Relaxed surfaces of Sc3MoO6 (R-3)

Miller indices refer to the conventional cell with roughly a = 9.0 Å, c = 10.6 Å. A slab's termination, or an adsorbate's site, needn't be the most stable one. Unless it was free, the lattice is the bulk crystal's, which may come from another functional.

A (11-23) slab (16 Mo, 96 O and 48 Sc atoms), relaxed in r2SCAN+U:
160
Lattice="12.4524 0 0 -6.07 14.0603 0 0 0 26.2432" pbc="T T F"
O -1.245 10.565 7.701
O 7.378 9.33 7.843
Mo -3.352 10.215 7.896
O -3.31 12.184 7.891
O 3.14 12.255 8.004
O 0.278 13.85 8.217
O -5.92 13.95 8.259
O 7.019 3.616 8.353
O 0.782 3.699 8.373
O 8.452 5.917 8.503
O 2.231 6 8.523
Sc -1.234 12.548 8.453
O 2.659 1.93 8.561
O 8.898 1.867 8.575
Sc 4.898 12.774 8.601
Sc 2.774 3.941 8.815
Sc 9.006 3.877 8.788
Sc 6.827 1.622 8.884
Sc 0.605 1.717 8.908
Mo 0.26 5.552 8.945
Mo 6.495 5.463 8.967
Sc 6.023 9.353 9.241
Sc -0.497 9.547 9.209
Sc 1.873 12.779 9.337
O -1.741 5.019 9.442
O 4.486 4.998 9.449
Sc -4.457 12.859 9.403
Sc -2.602 6.943 9.469
Sc 3.694 7.033 9.47
O -2.537 9.137 9.49
O 3.936 9.108 9.496
O 6.215 11.502 9.528
O -0.499 7.469 9.56
O 0.091 11.536 9.642
O 5.817 7.333 9.691
O -2.304 13.387 10.052
O 3.967 13.486 10.185
O 5.307 2.11 10.284
O 11.515 2.147 10.294
Mo 3.328 1.357 10.434
Mo 9.525 1.403 10.492
O 1.334 0.596 10.572
O 7.555 0.58 10.568
O 2.83 3.428 10.823
O 9.052 3.47 10.809
O 0.898 9.288 10.898
O 6.644 5.208 10.996
O 0.4 5.299 10.972
O 7.089 9.26 11.024
O -3.948 11.608 11.111
O 2.326 11.612 11.11
Sc 4.934 3.968 11.244
O 2.716 7.34 11.172
O 8.95 7.319 11.194
Sc 2.989 9.614 11.2
Sc -1.299 4.017 11.258
Sc -3.328 9.602 11.379
Sc 6.827 7.234 11.536
Sc 0.599 7.32 11.491
Mo 6.521 11.191 11.639
Mo 0.358 11.168 11.67
Sc -0.141 1.009 11.973
Sc 6.094 0.981 11.973
O -1.658 10.646 12.106
O 4.559 10.682 12.147
Sc -2.355 12.721 12.057
Sc 3.861 12.703 12.093
O 3.99 0.863 12.417
O 10.242 0.897 12.443
Sc 1.807 4.289 12.364
Sc 8.044 4.267 12.383
O -0.29 13.002 12.445
O 5.949 13.03 12.429
O 0.108 3.09 12.51
O 6.308 3.047 12.557
O 3.911 4.877 12.834
O 10.131 4.864 12.865
O -0.811 7.685 12.938
O 5.411 7.688 12.946
Mo -2.792 6.907 13.133
Mo 3.416 6.94 13.11
O 1.435 6.162 13.304
O 7.666 6.159 13.296
O -3.286 8.971 13.408
O 2.947 8.984 13.377
O 0.517 10.756 13.733
O 6.77 10.8 13.685
O 0.915 0.845 13.798
O 7.129 0.817 13.814
O 2.836 12.949 13.8
O -3.364 12.984 13.825
Sc -1.182 9.558 13.878
Sc 5.034 9.58 13.86
Sc 9.217 1.144 14.149
O 2.283 3.201 14.135
O 8.519 3.165 14.096
Sc 2.981 1.126 14.185
Sc 0.767 12.839 14.269
Sc -5.469 12.866 14.27
Mo 0.268 2.68 14.573
Mo 6.557 2.656 14.603
Sc 6.251 6.613 14.706
Sc 0.027 6.527 14.751
Sc 3.954 4.244 14.863
Sc 10.09 4.233 15.042
O 4.128 6.527 15.049
Sc 1.925 9.83 14.984
Sc 8.143 9.879 14.998
O 4.572 2.238 15.131
O 10.752 2.235 15.131
O -2.09 6.507 15.071
O 5.989 4.588 15.217
O 6.434 8.639 15.246
O -0.272 4.56 15.344
O 0.225 8.548 15.27
O -2.205 10.42 15.418
O 4.026 10.377 15.433
O -0.71 13.251 15.67
O 5.522 13.266 15.674
Mo 3.551 12.444 15.752
Mo -2.703 12.49 15.809
O 1.562 11.7 15.948
O -4.682 11.737 15.958
O 9.111 0.362 16.058
O 2.929 0.46 16.191
O 0.534 2.311 16.601
O 7.262 6.514 16.552
O 6.865 2.344 16.715
O 9.143 4.738 16.747
O 1.126 6.379 16.683
Sc 5.083 0.988 16.839
O 3.162 4.707 16.751
Sc 9.385 6.814 16.772
Sc 3.228 6.903 16.774
O 2.367 8.828 16.799
O 8.592 8.849 16.792
Sc 11.204 1.068 16.905
Sc 1.122 4.301 17.034
Sc 7.056 4.493 17.001
Mo 0.365 8.295 17.297
Mo 6.584 8.384 17.275
Sc 0.019 12.13 17.334
Sc -2.148 9.905 17.427
Sc 6.251 12.224 17.358
Sc 4.073 9.969 17.454
Sc 8.18 1.072 17.642
O -1.605 7.847 17.719
O 4.626 7.929 17.739
O -2.033 11.916 17.681
O 4.18 11.979 17.668
Sc 1.859 1.3 17.789
O -0.156 10.148 17.87
O 6.059 10.231 17.889
O 0.474 13.957 17.984
O -5.723 14.057 18.025
O 9.939 1.592 18.239
O 3.935 1.668 18.349
Mo 3.973 3.637 18.353
O 5.698 4.517 18.396
O 1.867 3.282 18.542

A (21-31) slab (16 Mo, 96 O and 48 Sc atoms), relaxed in r2SCAN+U:
160
Lattice="12.4524 0 0 5.7577 13.7739 0 0 0 26.1469" pbc="T T F"
Mo 5.78 7.922 7.34
O 12.573 5.764 7.596
O 6.169 6.076 7.664
O 3.976 7.806 7.946
O 9.887 7.612 8.05
O 3.327 4.324 8.162
O 9.494 4.461 8.213
O 10.974 12.454 8.225
O 17.195 12.502 8.233
O 2.353 0.557 8.331
O 8.597 0.602 8.381
O 5.376 1.799 8.384
O 11.581 1.855 8.407
O 6.694 9.326 8.381
Sc 10.908 5.955 8.541
Sc 6.527 0.152 8.639
Sc 0.295 0.216 8.656
Sc 3.396 2.315 8.729
Sc 9.62 2.412 8.758
Sc 13.834 4.956 8.766
Sc 7.633 5.078 8.848
Sc 4.376 5.825 8.913
Mo 9.004 12.48 8.892
Mo 15.215 12.515 8.913
Sc 8.669 8.602 9.047
Sc 14.809 8.609 9.116
O 12.87 9.084 9.212
Sc 5.502 10.863 9.209
O 15.781 10.446 9.309
Sc 11.723 10.759 9.268
O 9.582 10.454 9.356
O 14.842 6.521 9.611
O 6.983 12.184 9.672
O 13.225 12.173 9.665
O 1.77 3.093 9.829
O 7.994 3.214 9.847
O 7.945 6.73 9.843
O 5.763 4.688 9.927
O 12.064 4.765 9.986
Mo 6.032 2.653 10.21
Mo 12.241 2.697 10.249
O 6.311 0.604 10.623
O 12.51 0.63 10.644
O 4.056 2.155 10.713
O 10.266 2.191 10.753
O 4.817 6.934 10.89
O 10.975 7.04 10.912
O 15.574 12.648 10.923
O 9.315 12.675 10.901
O 5.248 10.113 11.106
O 8.289 8.848 11.212
O 14.648 8.76 11.192
O 11.414 10.245 11.213
Sc 12.434 8.362 11.256
Sc 6.267 8.224 11.419
Sc 9.305 10.591 11.504
Sc 15.559 10.566 11.499
Sc 13.474 13.145 11.555
Sc 7.222 13.16 11.573
Mo 2.839 6.773 11.658
Mo 8.999 6.824 11.654
Sc 4.565 0.465 11.8
Sc 2.464 3.003 11.82
Sc 8.701 3.051 11.827
Sc 10.803 0.469 11.877
Sc 5.59 5.166 11.985
Sc 11.791 5.239 11.957
O 6.64 3.353 12.123
O 12.884 3.36 12.145
O 3.47 4.796 12.123
O 9.648 4.855 12.119
O 2.477 0.916 12.435
O 8.722 0.914 12.433
O 13.29 6.626 12.374
O 7.045 6.57 12.508
O 7.748 11.427 12.645
O 13.963 11.404 12.655
O 5.486 12.931 12.808
O 11.725 12.96 12.789
Mo 5.769 10.873 13.033
Mo 11.972 10.904 13.116
O 12.255 8.846 13.34
O 6.015 8.817 13.359
O 9.993 10.35 13.504
O 16.231 10.373 13.493
O 4.939 1.433 13.64
O 3.26 7.089 13.715
O 9.506 7.088 13.712
O 11.146 1.378 13.773
O 2.335 3.149 14.027
O 8.514 3.209 14.024
O 11.552 4.644 14.002
O 5.343 4.65 14.025
Sc 6.394 2.837 14.163
Sc 12.644 2.765 14.191
Sc 3.282 4.952 14.322
Sc 9.519 5.001 14.328
Sc 7.417 7.539 14.349
Sc 13.632 7.534 14.272
Mo 2.985 1.18 14.494
Mo 9.145 1.232 14.491
Sc 4.266 8.632 14.594
Sc 10.518 8.617 14.575
Sc 8.436 11.186 14.645
Sc 14.635 11.212 14.649
Sc 11.474 13.553 14.73
O 6.327 11.533 14.935
O 9.452 12.93 14.935
Sc 17.76 13.416 14.892
O 12.493 11.665 15.042
O 15.545 13.018 14.955
O 1.009 0.963 15.233
O 8.426 9.102 15.248
O 14.619 9.129 15.226
O 7.167 1.07 15.257
O 7.927 5.849 15.435
O 14.17 5.812 15.396
O 5.671 7.4 15.525
O 11.925 7.373 15.504
Mo 12.194 5.306 15.899
Mo 5.951 5.35 15.938
O 12.372 3.238 16.162
O 6.221 3.315 16.22
O 4.038 1.275 16.305
O 3.99 4.789 16.301
O 10.213 4.91 16.318
O 9.594 1.482 16.537
O 4.517 9.605 16.483
O 10.759 9.594 16.476
O 8.159 11.325 16.792
O 14.413 11.333 16.838
Sc 12.239 10.914 16.939
Sc 6.018 11.019 16.88
O 17.324 12.694 16.936
Sc 15.384 13.169 17.033
Sc 9.072 13.176 17.101
Sc 7.607 2.179 17.235
Mo 14.98 9.265 17.236
Sc 4.35 2.926 17.301
Mo 8.739 9.3 17.257
Sc 10.601 3.047 17.382
Sc 2.363 5.592 17.391
Sc 8.587 5.688 17.419
Sc 11.688 7.786 17.493
Sc 5.456 7.851 17.509
Sc 1.076 2.051 17.61
O 12.854 6.148 17.742
O 6.607 6.204 17.764
O 3.386 7.403 17.765
O 9.63 7.448 17.815
O 11.047 12.452 17.765
O 2.49 3.544 17.936
O 6.768 9.322 17.921
O 12.999 9.274 17.913
O 8.656 3.68 17.986
O 2.096 0.392 18.098
O 8.008 0.197 18.203
O 5.815 1.928 18.484
O 11.862 2.241 18.553
Mo 6.204 0.081 18.806

A (11-20) slab (12 Mo, 72 O and 36 Sc atoms), relaxed in r2SCAN+U with the first 44 atoms held:
120
Lattice="8.694 0 0 -0.4473 12.4444 0 0 0 27.9735" pbc="T T F"
O 2.875 5.567 11.609
O 2.652 11.789 11.609
O 7.642 2.625 11.907
O 7.419 8.847 11.907
Sc 5.927 1.547 12.249
Sc 5.703 7.769 12.249
Sc 6.891 4.675 12.326
Sc 6.667 10.897 12.326
O 5.175 3.597 12.668
O 4.951 9.82 12.668
O 1.248 0.656 12.966
O 1.024 6.878 12.966
Sc 0.734 2.699 13.152
Sc 0.51 8.921 13.152
O 2.494 3.716 13.45
O 2.27 9.938 13.45
O 6.838 0.172 13.559
O 6.615 6.394 13.559
O 4.389 1.136 13.734
Sc 2.755 5.864 13.691
O 4.166 7.358 13.734
Sc 2.532 12.086 13.691
O 8.204 4.23 13.924
O 7.98 10.453 13.924
Mo 0 0 14.516
Mo 4.235 3.111 14.516
Mo -0.224 6.222 14.516
Mo 4.012 9.333 14.516
O 0.266 1.992 15.109
O 0.043 8.214 15.109
Sc 5.715 0.358 15.341
O 4.081 5.086 15.298
Sc 5.491 6.58 15.341
O 3.857 11.309 15.298
O 1.632 6.05 15.473
O 1.408 12.273 15.473
O 5.977 2.506 15.583
O 5.753 8.728 15.583
Sc 7.737 3.523 15.881
Sc 7.513 9.746 15.881
O 7.222 5.567 16.066
O 6.999 11.789 16.066
O 3.295 2.625 16.365
O 3.072 8.847 16.365
O 3.425 2.67 7.533
O 3.202 8.892 7.533
Sc 1.754 1.571 7.939
Sc 1.53 7.793 7.939
Sc 2.578 4.462 8.001
Sc 2.354 10.684 8.001
O 0.975 3.466 8.275
O 0.752 9.688 8.275
O 5.742 0.707 8.567
O 5.519 6.929 8.567
Sc 5.138 2.66 8.767
Sc 4.914 8.882 8.767
O 2.528 0.112 9.05
O 6.768 3.841 8.998
O 2.304 6.334 9.05
O 6.545 10.063 8.998
O 0.087 1.084 9.258
Sc 7.07 5.864 9.31
O -0.137 7.306 9.258
Sc 6.846 12.087 9.31
O 3.899 4.23 9.535
O 3.675 10.453 9.535
Mo 4.383 0.003 10.042
Mo 8.532 3.093 9.995
Mo 4.159 6.226 10.042
Mo 8.309 9.315 9.995
O 4.596 1.983 10.673
O 4.373 8.205 10.673
Sc 1.366 0.34 10.894
O 8.44 5.064 10.862
Sc 1.142 6.562 10.894
O 8.216 11.286 10.862
O 5.985 6.058 11.046
O 5.761 12.28 11.046
O 1.609 2.498 11.102
O 1.385 8.72 11.102
Sc 3.373 3.515 11.447
Sc 3.149 9.737 11.447
Sc 1.581 1.537 16.695
Sc 1.358 7.76 16.695
Sc 2.574 4.695 16.753
Sc 2.35 10.917 16.753
O 0.85 3.576 17.152
O 0.626 9.798 17.152
O 5.597 0.676 17.468
O 5.373 6.898 17.468
Sc 5.109 2.691 17.607
Sc 4.886 8.913 17.607
O 6.901 3.654 17.874
O 6.678 9.876 17.874
O 2.605 0.203 17.985
O 2.381 6.426 17.985
O 0.069 1.146 18.162
Sc 7.123 5.792 18.221
O -0.154 7.368 18.162
Sc 6.899 12.014 18.221
O 3.862 4.314 18.323
O 3.639 10.537 18.323
Mo -0.029 3.139 18.949
Mo -0.253 9.361 18.949
Mo 4.445 0.057 19.112
Mo 4.221 6.279 19.112
O 4.428 2.004 19.5
O 4.204 8.226 19.5
O -0.093 5.088 19.555
O -0.317 11.31 19.555
Sc 1.463 0.297 19.664
Sc 1.24 6.519 19.664
O 5.812 5.65 19.788
O 5.588 11.872 19.788
O 1.574 2.394 20.091
Sc 3.183 3.52 20.075
O 1.351 8.616 20.091
Sc 2.959 9.742 20.075
O 2.806 5.465 20.504
O 2.582 11.687 20.504

A (0001) slab (8 Mo, 48 O and 24 Sc atoms), relaxed in r2SCAN+U with the first 36 atoms held:
80
Lattice="8.9149 0 0 4.4575 7.7205 0 0 0 28.2072" pbc="T T F"
O 8.133 1.683 11.66
O 12.306 6.202 11.66
O 6.306 7.556 11.66
O 5.05 1.126 12.347
O 2.908 2.784 12.347
Sc 9.74 3.095 12.268
O 5.415 3.811 12.347
Sc 6.725 5.459 12.268
Sc 10.28 6.888 12.268
Mo 0 0 12.705
Sc 3.093 0.833 13.142
Sc 6.647 2.262 13.142
O 7.958 3.91 13.063
Sc 3.632 4.626 13.142
O 10.465 4.937 13.063
O 8.322 6.594 13.063
O 7.066 0.164 13.75
O 1.067 1.519 13.75
O 5.239 6.037 13.75
Mo 8.915 5.147 14.457
O 3.391 1.055 15.163
O 6.306 2.409 15.163
O 3.675 4.257 15.163
Sc 6.725 0.312 15.771
Sc 1.365 1.741 15.771
Sc 5.283 5.668 15.771
O 9.508 3.7 15.851
O 7.365 5.357 15.851
O 9.872 6.384 15.851
Mo 4.457 2.574 16.208
O 8.322 1.447 16.566
Sc 7.55 3.406 16.646
Sc 11.105 4.835 16.646
O 12.415 6.484 16.566
Sc 8.09 7.199 16.646
O 6.007 7.51 16.566
Mo 0 0 7.124
O 7.759 3.654 8.308
O 10.786 4.893 8.308
O 8.2 6.895 8.308
O 7.293 0.186 8.619
O 0.972 1.311 8.619
O 5.107 6.223 8.619
Sc 5.228 0.396 8.943
Sc 2.186 2.994 8.943
Sc 5.958 4.33 8.943
Mo 8.915 5.147 9.207
Sc 8.066 2.01 9.538
Sc 12.056 5.98 9.538
Sc 6.623 7.451 9.538
O 3.452 1.392 9.573
O 5.984 2.293 9.573
O 3.937 4.035 9.573
O 9.674 3.415 10.278
O 7.035 5.356 10.278
O 10.035 6.67 10.278
Mo 4.457 2.574 10.966
O 5.232 0.906 17.298
O 2.626 2.737 17.298
O 5.515 4.078 17.298
Mo 0 0 17.963
O 7.918 3.726 18.606
O 10.643 4.994 18.606
O 8.183 6.72 18.606
O 7.385 0.233 19.363
Sc 5.3 0.659 19.398
O 0.967 1.208 19.363
Sc 2.378 2.801 19.398
Sc 5.694 4.26 19.398
O 5.02 6.279 19.363
Mo 8.915 5.147 19.789
Sc 8.105 2.18 19.917
Sc 11.889 5.929 19.917
Sc 6.75 7.332 19.917
O 3.468 1.217 20.09
O 6.127 2.395 20.09
O 3.777 4.108 20.09
O 9.56 3.52 20.624
O 7.183 5.402 20.624
O 10.001 6.52 20.624
